Relaxed structures from a DFT study of these cases:
- solid Ir2(C14H18)(CO)4 (C14H18 has SMILES CC1=C(C)C2=C(C)C(C)=C(C)C2=C1C); molecular crystal, 4 formula units per primitive cell
- gaseous Ir2(C14H18)(CO)4 (C14H18 has SMILES CC1=C(C)C2=C(C)C(C)=C(C)C2=C1C); 4 formula units per primitive cell

They can include metastable forms, forms that only their symmetry keeps from distorting, and reference structures, such as a clean host or a free molecule. Many lattices were held, and may come from another functional.

The crystal (Ir2(C14H18)(CO)4), relaxed in rev-vdW-DF2 with the lattice free:
{"group": "P2_1/c", "cell": {"a": 12.163, "b": 10.808, "c": 15.877, "beta": 120.27}, "sites": [["C", "4e", 0.0243, 0.1972, 0.0108], ["C", "4e", 0.0547, 0.7492, 0.8025], ["C", "4e", 0.1542, 0.5229, 0.1202], ["C", "4e", 0.1578, 0.5619, 0.6333], ["C", "4e", 0.1624, 0.7167, 0.4015], ["C", "4e", 0.1649, 0.021, 0.868], ["C", "4e", 0.2098, 0.5912, 0.4315], ["C", "4e", 0.223, 0.0388, 0.4321], ["C", "4e", 0.2591, 0.6999, 0.9716], ["C", "4e", 0.2901, 0.57, 0.9963], ["C", "4e", 0.322, 0.5975, 0.5285], ["C", "4e", 0.3304, 0.6711, 0.2583], ["C", "4e", 0.3577, 0.7271, 0.5483], ["C", "4e", 0.4051, 0.0106, 0.0822], ["C", "4e", 0.4173, 0.5653, 0.0828], ["C", "4e", 0.4189, 0.2301, 0.2972], ["C", "4e", 0.4534, 0.6909, 0.1203], ["C", "4e", 0.4996, 0.5469, 0.8823], ["H", "4e", 0.0113, 0.6612, 0.8045], ["H", "4e", 0.0203, 0.1797, 0.2256], ["H", "4e", 0.0633, 0.0138, 0.8133], ["H", "4e", 0.0892, 0.7399, 0.7504], ["H", "4e", 0.1192, 0.0275, 0.3945], ["H", "4e", 0.1786, 0.1057, 0.9107], ["H", "4e", 0.2182, 0.0321, 0.8289], ["H", "4e", 0.2468, 0.125, 0.4746], ["H", "4e", 0.2503, 0.0493, 0.3759], ["H", "4e", 0.3487, 0.0957, 0.0683], ["H", "4e", 0.3534, 0.2493, 0.8246], ["H", "4e", 0.3743, 0.1573, 0.2417], ["H", "4e", 0.4254, 0.1858, 0.7608], ["H", "4e", 0.4288, 0.5408, 0.8042], ["H", "4e", 0.4439, 0.1313, 0.6059], ["H", "4e", 0.4469, 0.5592, 0.9216], ["H", "4e", 0.4592, 0.5048, 0.6616], ["H", "4e", 0.4753, 0.0276, 0.0589], ["Ir", "4e", 0.1436, 0.6539, 0.5292], ["Ir", "4e", 0.2871, 0.6215, 0.1329], ["O", "4e", 0.0725, 0.0416, 0.6128], ["O", "4e", 0.1313, 0.219, 0.0377], ["O", "4e", 0.1672, 0.5001, 0.6973], ["O", "4e", 0.36, 0.7005, 0.3379]]}

A free molecule (18 C, 18 H, 2 Ir and 4 O atoms), relaxed in rev-vdW-DF2:
42
pbc="F F F"
H -3.535 -1.582 1.978
H -2.409 -1.405 3.336
H -2.335 -2.857 2.307
H 2.713 -0.05 -3.398
H 3.838 0.127 -2.04
H 3.242 -1.489 -2.492
H -0.331 -0.634 3.913
H 1.209 -0.012 3.291
H 0.898 -1.763 3.294
H -3.79 -1.179 -0.262
H -2.965 -0.67 -1.747
H -2.806 -2.347 -1.177
H 3.015 0.431 1.737
H 3.949 0.416 0.23
H 3.53 -1.118 1.03
H 0.49 -0.129 -3.945
H -0.175 -1.702 -3.441
H -1.159 -0.227 -3.301
O -0.811 3.118 3.156
O -3.624 2.675 -0.239
O -0.555 3.427 -2.879
O 2.258 3.87 0.516
C -1.026 2.349 2.305
C -2.74 2.079 0.237
C -0.036 2.742 -2.089
C 1.677 3.012 -0.021
C -2.501 -1.764 2.302
C 2.958 -0.425 -2.395
C 0.433 -0.775 3.136
C -2.868 -1.295 -0.848
C 3.161 -0.106 0.789
C -0.14 -0.626 -3.195
C -1.519 -1.086 1.4
C 1.803 -0.272 -1.458
C -0.164 -0.681 1.763
C -1.66 -0.916 -0.043
C 1.888 -0.178 -0.003
C 0.392 -0.413 -1.809
C 0.58 -0.524 0.525
C -0.332 -0.667 -0.575
Ir -1.383 1.053 1.009
Ir 0.831 1.596 -0.897
